Relaxed crystal structures

MgZnSi2As4 (I-4), relaxed in r2SCAN:
{"group": "I-4", "cell": {"a": 5.739, "c": 10.894}, "sites": [["Mg", "2a", 0, 0, 0], ["Zn", "2c", 0, 0.5, 0.25], ["Si", "2b", 0, 0, 0.5], ["Si", "2d", 0, 0.5, 0.75], ["As", "8g", 0.2256, 0.2428, 0.6282]]}

CaZnSi2P4 (I-4), relaxed in r2SCAN:
{"group": "I-4", "cell": {"a": 5.943, "c": 9.559}, "sites": [["Ca", "2a", 0, 0, 0], ["Zn", "2c", 0, 0.5, 0.25], ["Si", "2b", 0, 0, 0.5], ["Si", "2d", 0, 0.5, 0.75], ["P", "8g", 0.198, 0.229, 0.6365]]}

CaSiP2 (I-42d), relaxed in r2SCAN:
{"group": "I-42d", "cell": {"a": 6.588, "c": 7.966}, "sites": [["Ca", "4a", 0, 0, 0], ["Si", "4b", 0, 0, 0.5], ["P", "8d", 0.3277, 0.25, 0.125]]}

CaZnSi2As4 (I-4), relaxed in r2SCAN:
{"group": "I-4", "cell": {"a": 6.128, "c": 10.217}, "sites": [["Ca", "2a", 0, 0, 0], ["Zn", "2c", 0, 0.5, 0.25], ["Si", "2b", 0, 0, 0.5], ["Si", "2d", 0, 0.5, 0.75], ["As", "8g", 0.2046, 0.2306, 0.6346]]}

MgZnSi2Sb4 (I-4), relaxed in r2SCAN:
{"group": "I-4", "cell": {"a": 6.204, "c": 11.986}, "sites": [["Mg", "2a", 0, 0, 0], ["Zn", "2c", 0, 0.5, 0.25], ["Si", "2b", 0, 0, 0.5], ["Si", "2d", 0, 0.5, 0.75], ["Sb", "8g", 0.2329, 0.2415, 0.6285]]}
